Relaxed crystal structures

CaO3 (Aea2), relaxed in r2SCAN+rVV10:
{"group": "Aea2", "cell": {"a": 5.601, "b": 6.081, "c": 5.573}, "sites": [["Ca", "4a", 0, 0, 0], ["O", "4a", 0, 0, 0.4671], ["O", "8b", 0.1313, 0.1479, 0.6219]]}

CaSi2O5 (C2/c), relaxed in r2SCAN+rVV10:
{"group": "C2/c", "cell": {"a": 6.326, "b": 8.381, "c": 6.539, "beta": 113.14}, "sites": [["Ca", "4e", 0, 0.1708, 0.25], ["Si", "4b", 0.5, 0, 0.5], ["Si", "4e", 0, 0.1859, 0.75], ["O", "4e", 0.5, 0.0598, 0.75], ["O", "8f", 0.1973, 0.0671, 0.9149], ["O", "8f", 0.403, 0.2001, 0.396]]}

Ca2P2O7 (C2/c), relaxed in r2SCAN+rVV10:
{"group": "C2/c", "cell": {"a": 6.856, "b": 9.082, "c": 9.278, "beta": 100.74}, "sites": [["Ca", "8f", 0.0004, 0.3074, 0.497], ["P", "8f", 0.2147, 0.0035, 0.2069], ["O", "4e", 0, 0.0161, 0.25], ["O", "8f", 0.3601, 1.001, 0.3516], ["O", "8f", 0.2334, 0.1413, 0.1169], ["O", "8f", 0.221, 0.8624, 0.1191]]}

Ca2P2O7 (C2/c), relaxed in r2SCAN+rVV10:
{"group": "C2/c", "cell": {"a": 10.475, "b": 9.042, "c": 6.813, "beta": 119.6}, "sites": [["Ca", "8f", 0.25, 0.0578, 0.4748], ["P", "8f", 0.0423, 0.2603, 0.0037], ["O", "4e", 0, 0.6952, 0.25], ["O", "8f", 0.1023, 0.2413, 0.4988], ["O", "8f", 0.1289, 0.3947, 0.1378], ["O", "8f", 0.1331, 0.1189, 0.073]]}

CaP2O6 (C2/c), relaxed in r2SCAN+rVV10:
{"group": "C2/c", "cell": {"a": 10.414, "b": 9.682, "c": 4.908, "beta": 105.88}, "sites": [["Ca", "4e", 0, 0.8696, 0.25], ["P", "8f", 0.2819, 0.0843, 0.2934], ["O", "8f", 0.1326, 0.0708, 0.2029], ["O", "8f", 0.3431, 0.2224, 0.2985], ["O", "8f", 0.3421, -0.0159, 0.097]]}

CaSi2O5 (Pnma), relaxed in r2SCAN+rVV10:
{"group": "Pnma", "cell": {"a": 11.827, "b": 7.419, "c": 4.586}, "sites": [["Ca", "4c", 0.0399, 0.75, 0.6263], ["Si", "8d", 0.175, 0.0441, 0.1014], ["O", "4c", 0.1439, 0.25, 0.0052], ["O", "8d", 0.0723, 0.9586, 0.2673], ["O", "8d", 0.2913, 0.0614, 0.3]]}

CaSi2O5 (P21/c), relaxed in r2SCAN+rVV10:
{"group": "P2_1/c", "cell": {"a": 4.988, "b": 7.675, "c": 10.057, "beta": 90.84}, "sites": [["Ca", "4e", 0.9997, 0.1059, 0.3342], ["Si", "4e", 0.4657, 0.2838, 0.0742], ["Si", "4e", 0.5265, 0.4135, 0.3336], ["O", "4e", 0.239, 0.4142, 0.0298], ["O", "4e", 0.6494, 0.2816, 0.4482], ["O", "4e", 0.6755, 0.351, 0.1941], ["O", "4e", 0.3398, 0.1052, 0.142], ["O", "4e", 0.2121, 0.4054, 0.3192]]}
